Relaxed crystal structures

NaAuH2 (R-3m), relaxed in r2SCAN:
{"group": "R-3m", "cell": {"a": 3.646, "c": 15.061}, "sites": [["Na", "3a", 0, 0, 0], ["Au", "3b", 0, 0, 0.5], ["H", "6c", 0, 0, 0.3915]]}

NaPH2 (I-4), relaxed in r2SCAN:
{"group": "I-4", "cell": {"a": 7.27, "c": 12.109}, "sites": [["Na", "2a", 0, 0, 0], ["Na", "2c", 0, 0.5, 0.25], ["Na", "4f", 0, 0.5, -0.0273], ["P", "8g", 0.2341, 0.2572, 0.1171], ["H", "8g", 0.3955, 0.3643, 0.1019], ["H", "8g", 0.2701, 0.2181, 0.23]]}

NaPH2 (P42/mnm), relaxed in r2SCAN:
{"group": "P4_2/mnm", "cell": {"a": 7.344, "c": 5.445}, "sites": [["Na", "4f", 0.1795, 0.1795, 0], ["P", "4g", 0.2261, -0.2261, 0], ["H", "8i", 0.4198, -0.2207, 0]]}
